Relaxed structures: P-3m1 MgI2(0001) on Cmc21 HfGeTe4(010)

6 cells of MgI2(0001) on 2 of HfGeTe4(010), with [11-20] along [100]; the film is strained by +2.2% and −4.2% in the plane and +0.8% along its normal. The learned potential PET-MAD placed the film on the substrate, for up to three pairs of terminations. DFT then relaxed up to 6 Å on each side of the interface, with the rest of the substrate held and the rest of the film rigid, and the same atoms of each slab alone.

The interface (12 Ge, 12 Hf, 36 I, 18 Mg and 48 Te atoms), relaxed in r2SCAN+rVV10:
126
Lattice="3.9803 0 0 0 22.0712 0 0 0 57.6" pbc="T T F"
Te 0.003 10.693 6.926
Te 0.003 21.728 6.926
Te 0.002 2.099 8.171
Te 0.002 13.134 8.171
Te 1.984 8.017 8.514
Te 1.984 19.053 8.514
Hf 1.988 0.031 9.053
Hf 1.988 11.067 9.053
Te 1.99 4.679 10.179
Te 1.99 15.715 10.179
Ge 3.978 7.636 10.278
Ge 3.978 18.672 10.278
Ge 1.988 2.111 10.956
Ge 1.988 13.147 10.956
Te 3.98 10.209 11.06
Te 3.98 21.245 11.06
Hf 0 5.528 12.18
Hf 0 16.563 12.18
Te 0 2.525 12.704
Te 0 13.56 12.704
Te 1.99 7.589 13.012
Te 1.99 18.624 13.012
Te 1.99 5.193 14.346
Te 1.99 16.229 14.346
Te 1.99 10.711 14.963
Te 1.99 21.746 14.963
Te 1.99 2.071 16.297
Te 1.99 13.106 16.297
Te 0 8.043 16.605
Te 0 19.078 16.605
Hf 0 0.01 17.128
Hf 0 11.045 17.128
Te 0 4.68 18.277
Te 0 15.716 18.277
Ge 1.99 7.607 18.351
Ge 1.99 18.643 18.351
Ge 0 2.09 19.055
Te 1.99 10.198 19.129
Ge 0 13.125 19.055
Te 1.99 21.233 19.129
Hf 1.99 5.528 20.277
Hf 1.99 16.563 20.277
Te 1.99 2.525 20.801
Te 1.99 13.56 20.801
Te 0 7.589 21.109
Te 0 18.624 21.109
Te 0 5.193 22.443
Te 0 16.229 22.443
Te 0 10.711 23.06
Te 0 21.746 23.06
Te 0 2.071 24.394
Te 0 13.106 24.394
Te 1.99 8.043 24.703
Te 1.99 19.078 24.703
Hf 1.99 0.006 25.222
Hf 1.991 11.046 25.235
Te 1.99 4.66 26.322
Te 1.993 15.709 26.348
Ge 0 7.628 26.449
Ge 0 18.667 26.445
Ge 1.99 2.087 27.139
Te 0.001 10.201 27.24
Ge 1.993 13.137 27.17
Te 0 21.241 27.228
Hf 0 5.524 28.318
Hf 0.003 16.597 28.333
Te 0 2.488 28.9
Te 0.003 13.56 28.931
Te 1.99 18.675 29.218
Te 1.991 7.569 29.254
Te 1.991 5.091 30.41
Te 1.997 16.246 30.452
I 2.093 21.706 33.497
I 0.1 3.336 33.562
I 0.116 10.649 33.633
I 2.103 14.273 33.641
I 0.096 18.01 33.559
I 2.106 7.044 33.693
Mg 0.104 0.862 35.192
Mg 2.09 19.271 35.213
Mg 2.095 4.553 35.28
Mg 2.106 11.871 35.328
Mg 0.109 15.572 35.285
Mg 0.114 8.246 35.369
I 2.094 2.082 36.901
I 2.096 16.831 36.936
I 0.103 20.506 36.894
I 0.108 5.754 36.99
I 2.104 9.475 37.046
I 0.115 13.142 36.995
I 0.117 3.398 40.511
I 2.107 7.077 40.511
I 0.117 10.755 40.511
I 2.107 14.434 40.511
I 0.117 18.113 40.511
I 2.107 21.791 40.511
Mg 0.117 0.946 42.19
Mg 2.107 4.625 42.19
Mg 0.117 8.303 42.19
Mg 2.107 11.982 42.19
Mg 0.117 15.66 42.19
Mg 2.107 19.339 42.19
I 2.107 2.172 43.868
I 0.117 5.851 43.868
I 2.107 9.529 43.868
I 0.117 13.208 43.868
I 2.107 16.886 43.868
I 0.117 20.565 43.868
I 0.109 3.451 47.388
I 2.099 7.13 47.388
I 0.109 10.808 47.388
I 2.099 14.487 47.388
I 0.109 18.165 47.388
I 2.099 21.844 47.388
Mg 0.11 1.001 49.063
Mg 2.1 4.68 49.063
Mg 0.11 8.359 49.063
Mg 2.1 12.037 49.063
Mg 0.11 15.716 49.063
Mg 2.1 19.394 49.063
I 2.102 2.229 50.733
I 0.112 5.907 50.733
I 2.102 9.586 50.733
I 0.112 13.265 50.733
I 2.102 16.943 50.733
I 0.112 20.622 50.733

The strained slab of P-3m1 MgI2(0001) alone (36 I and 18 Mg atoms), relaxed in r2SCAN+rVV10:
54
Lattice="3.9803 0 0 0 22.0712 0 0 0 30.24" pbc="T T F"
I 0.128 3.332 6.576
I 2.115 7.011 6.575
I 0.125 10.687 6.574
I 2.114 14.367 6.575
I 0.126 18.046 6.575
I 2.116 21.723 6.575
Mg 0.125 0.885 8.247
Mg 2.117 4.564 8.248
Mg 0.124 8.242 8.248
Mg 2.115 11.92 8.246
Mg 0.123 15.599 8.248
Mg 2.115 19.278 8.249
I 2.115 2.112 9.923
I 0.128 5.791 9.923
I 2.115 9.47 9.924
I 0.125 13.146 9.924
I 2.113 16.826 9.925
I 0.125 20.506 9.925
I 0.13 3.402 13.443
I 2.12 7.08 13.443
I 0.13 10.759 13.443
I 2.12 14.437 13.443
I 0.13 18.116 13.443
I 2.12 21.794 13.443
Mg 0.13 0.949 15.122
Mg 2.12 4.628 15.122
Mg 0.13 8.306 15.122
Mg 2.12 11.985 15.122
Mg 0.13 15.664 15.122
Mg 2.12 19.342 15.122
I 2.12 2.175 16.801
I 0.13 5.854 16.801
I 2.12 9.533 16.801
I 0.13 13.211 16.801
I 2.12 16.89 16.801
I 0.13 20.568 16.801
I 0.122 3.454 20.321
I 2.112 7.133 20.321
I 0.122 10.812 20.321
I 2.112 14.49 20.321
I 0.122 18.169 20.321
I 2.112 21.847 20.321
Mg 0.122 1.005 21.996
Mg 2.113 4.683 21.996
Mg 0.122 8.362 21.996
Mg 2.113 12.04 21.996
Mg 0.122 15.719 21.996
Mg 2.113 19.398 21.996
I 2.115 2.232 23.666
I 0.125 5.911 23.666
I 2.115 9.589 23.666
I 0.125 13.268 23.666
I 2.115 16.947 23.666
I 0.125 20.625 23.666
